Relaxed structures: Sr0.5Ca0.5Zr0.5Ti0.5O3/KTa0.75Nb0.25O3 on SrTiO3(001)

Each layer is strained to the substrate's lattice, and an alloy is one ordered cell. In a superlattice, the layers' middles were held while the interfaces relaxed.

Bulk Sr0.5Ca0.5Zr0.5Ti0.5O3, strained in its (001) plane, started from a⁻a⁻c⁺ tilts (Sr0.5Ca0.5Zr0.5Ti0.5O3), relaxed in r2SCAN:
{"group": "P-1", "cell": {"a": 5.524, "b": 5.524, "c": 8.045, "alpha": 90.05, "beta": 90.06, "gamma": 90.0}, "sites": [["Ca", "2i", 0.006, 0.5252, 0.2509], ["O", "2i", 0.0486, 0.954, 0.257], ["O", "2i", 0.193, 0.7087, 0.5453], ["O", "2i", 0.2097, 0.6939, 0.9539], ["O", "2i", 0.2882, 0.1951, 0.5139], ["O", "2i", 0.3055, 0.2112, 0.9858], ["O", "2i", 0.4326, 0.5172, 0.2431], ["Sr", "2i", 0.4914, 0.9776, 0.7502], ["Ti", "1b", 0, 0, 0.5], ["Ti", "1e", 0.5, 0.5, 0], ["Zr", "1a", 0, 0, 0], ["Zr", "1h", 0.5, 0.5, 0.5]]}

Bulk Sr0.5Ca0.5Zr0.5Ti0.5O3, strained in its (001) plane, started from a⁻a⁻c⁻ tilts (Sr0.5Ca0.5Zr0.5Ti0.5O3), relaxed in r2SCAN:
{"group": "P-1", "cell": {"a": 5.524, "b": 5.524, "c": 8.075, "alpha": 90.09, "beta": 90.3, "gamma": 90.0}, "sites": [["Ca", "2i", 0.4869, 0.0116, 0.7549], ["O", "2i", 0.043, 0.0305, 0.743], ["O", "2i", 0.1893, 0.7059, 0.5016], ["O", "2i", 0.2091, 0.3077, 0.0258], ["O", "2i", 0.2966, 0.1872, 0.4629], ["O", "2i", 0.3145, 0.7987, 0.9964], ["O", "2i", 0.4727, 0.4565, 0.7565], ["Sr", "2i", 0.0026, 0.4986, 0.7473], ["Ti", "1b", 0, 0, 0.5], ["Ti", "1e", 0.5, 0.5, 0], ["Zr", "1a", 0, 0, 0], ["Zr", "1h", 0.5, 0.5, 0.5]]}

A superlattice of the two layers (6 Ca, 11 K, 3 Nb, 72 O, 7 Sr, 8 Ta, 7 Ti and 6 Zr atoms), relaxed in r2SCAN:
120
Lattice="5.524 0 0 0 5.524 0 -0.0297 0.0219 48.2828" pbc="T T T"
Ta 5.516 0.021 0.018
Ti 2.78 2.808 0.024
O 4.121 4.136 0.075
O 0.061 0.034 1.983
K 2.769 0.004 1.986
O 2.716 2.725 1.997
K 5.522 2.77 1.982
O 1.378 1.385 4.039
O 4.149 1.38 3.998
Nb 2.759 2.757 3.977
O 4.151 4.147 3.975
O 1.388 4.153 4.011
Ta 0.004 5.523 4.042
K 0 2.762 6.026
O 2.771 2.767 6.038
K 2.764 5.523 6.026
O 5.517 5.518 6.025
O 1.38 1.381 8.049
O 4.143 1.38 8.049
Ta 2.762 2.762 8.049
O 1.381 4.144 8.049
O 4.144 4.143 8.049
Ta 0 5.524 8.049
K 0 2.762 10.064
O 2.762 2.762 10.058
O 0 5.524 10.063
K 2.762 5.524 10.064
O 1.381 1.382 12.074
O 4.142 1.381 12.074
Nb 2.762 2.762 12.074
O 1.382 4.143 12.074
O 4.143 4.142 12.074
Ta 0 5.524 12.074
K 0 2.762 14.084
O 2.762 2.762 14.09
O 0 5.524 14.085
K 2.762 5.524 14.084
O 1.37 1.387 16.082
O 4.138 1.377 16.094
Ta 2.757 2.765 16.113
O 4.147 4.143 16.103
O 1.38 4.154 16.086
Ta -0.002 5.528 16.069
O 0.017 0.012 18.099
K 2.755 0.012 18.077
K -0.007 2.77 18.088
O 2.733 2.756 18.091
Ta -0.008 0.009 20.076
O 4.211 1.465 20.089
O 1.288 4.07 20.138
O 4.013 4.271 20.08
O 1.477 1.274 20.207
Nb 2.767 2.783 20.162
O 2.844 2.794 22.082
O 5.404 5.474 22.063
Sr 2.757 0.055 22.166
K -0.008 2.76 22.178
O 1.257 1.593 24.058
O 1.723 4.34 24.053
O 3.894 1.186 24.21
Ti 2.728 2.719 24.243
Zr 0.015 5.465 24.179
O 4.346 3.844 24.546
O 2.428 2.686 26.144
O 0.237 0.21 26.246
Ca 0.034 2.585 26.18
Sr 2.81 5.415 26.156
O 4.479 3.89 27.849
O 3.929 1.07 28.072
Zr 2.769 2.767 28.208
Ti -0.005 5.513 28.184
O 1.605 4.45 28.3
O 1.069 1.608 28.537
O 5.247 5.273 30.136
Sr 2.709 0.131 30.193
Ca 5.491 2.908 30.174
O 3.134 2.86 30.252
O 1.147 1.699 31.822
O 1.676 4.366 32.078
Ti 2.751 2.77 32.192
Zr -0.011 5.532 32.192
O 3.825 1.175 32.306
O 4.354 3.842 32.563
O 2.376 2.677 34.148
Ca 0.019 2.633 34.21
Sr 2.796 5.41 34.202
O 0.255 0.264 34.259
O 4.442 3.926 35.85
O 3.916 1.089 36.103
Zr 2.746 2.774 36.215
Ti -0.016 5.536 36.215
O 1.576 4.458 36.326
O 1.05 1.621 36.579
Sr 2.696 0.137 38.228
Ca 5.473 2.915 38.219
O 5.237 5.283 38.17
O 3.116 2.871 38.282
O 1.136 1.706 39.873
O 1.666 4.373 40.143
Zr -0.022 0.021 40.241
Ti 2.745 2.777 40.246
O 3.808 1.176 40.342
O 4.346 3.847 40.623
O 2.379 2.666 42.206
O 0.209 0.283 42.326
Ca 0.014 2.659 42.3
Sr 2.797 5.42 42.263
O 4.423 3.938 43.963
O 3.871 1.075 44.223
Ti -0.012 0.022 44.275
Zr 2.717 2.763 44.283
O 1.577 4.499 44.344
O 0.979 1.673 44.624
Sr 2.72 0.056 46.324
O 2.989 2.891 46.334
O 5.319 5.328 46.281
Ca 5.435 2.87 46.388
O 1.327 1.42 48.026
O 1.338 4.13 48.146
O 4.103 1.405 48.207
